Relaxed crystal structures

BaNi2S2 (I4/mmm), relaxed in r2SCAN:
{"group": "I4/mmm", "cell": {"a": 3.783, "c": 12.613}, "sites": [["Ba", "2a", 0, 0, 0], ["Ni", "4d", 0, 0.5, 0.25], ["S", "4e", 0, 0, 0.3556]]}

KZn2Sb2 (I4/mmm), relaxed in r2SCAN:
{"group": "I4/mmm", "cell": {"a": 4.125, "c": 16.292}, "sites": [["K", "2a", 0, 0, 0], ["Zn", "4d", 0, 0.5, 0.25], ["Sb", "4e", 0, 0, 0.3582]]}
